Monoclinic SrAsPN4 from first principles

This crystal was built from CaP2N4 (Cc; itself a constructed crystal) by replacing 50% of the P by As in an ordered pattern, then replacing Ca by Sr.

How was it computed?
r2SCAN: meta-GGA DFT (our DFT code), gave the structure
HSE06: hybrid DFT (VASP), at the r2SCAN geometry
PBEsol: plane-wave DFT (our DFT code), relaxed for itself

Computing times, on virtual CPUs of a shared AMD EPYC server
Method | k-points | One run
r2SCAN (our DFT code) | 5×5×6 | 2.1 min on 1 CPU
PBEsol (our DFT code) | 5×5×6 | 78 s on 1 CPU
SCAN (VASP) | 5×5×6 | not given
HSE06 (VASP) | 3×3×4 | not given
r2SCAN50+SOC (our DFT code) | 3×3×4 | 9.2 min on 6 CPUs
One run is the wall time to compute the 14-atom cell from scratch, at fixed geometry with those k-points, plus any analysis of its bands, orbitals and charges, which differs between methods.

The formation energy's elemental references include orthorhombic P.

Where are the atoms?
The crystal is monoclinic (Cc). Its primitive cell in extended XYZ format, in Å:
14
Lattice="3.59 -6.1154 0.0664 3.59 6.1154 0.0664 -3.4418 0 4.191" pbc="T T T"
N 1.677 -3.483 2.442
N 3.398 3.483 0.347
N 4.779 -0.048 0.152
N 3.058 0.048 2.248
N -1.198 0.7 3.913
N 0.523 -0.7 1.818
N 1.057 1.833 2.442
N 2.778 -1.833 0.346
P 3.212 -0.241 0.616
P 1.491 0.241 2.711
As -0.46 2.229 3.355
As 1.261 -2.229 1.26
Sr 3.484 -4.57 0.115
Sr 1.763 4.57 2.21

What does the calculation predict?
Property | Method and value
Band gap (eV) | r2SCAN gives 3.33, HSE06 gives 4.33, PBEsol gives 2.86
Formation energy (eV/atom) | r2SCAN gives −0.554, PBEsol gives −0.511
Volume per atom (Å³) | r2SCAN gives 13.34, PBEsol gives 13.24
Mean static permittivity | r2SCAN gives 10.6, PBEsol gives 11.4

In r2SCAN the gap is indirect; the valence edge is mainly N p; the conduction edge is mainly N s, N p and As s. r2SCAN50 typically makes a semiconductor's gap 2.2 eV too wide. The hybrid r2SCAN50+SOC in our DFT code disagrees on the band gap, giving 7.42 eV.

What is known of its stability?
At 0 K, r2SCAN finds no imaginary vibration at the zone centre.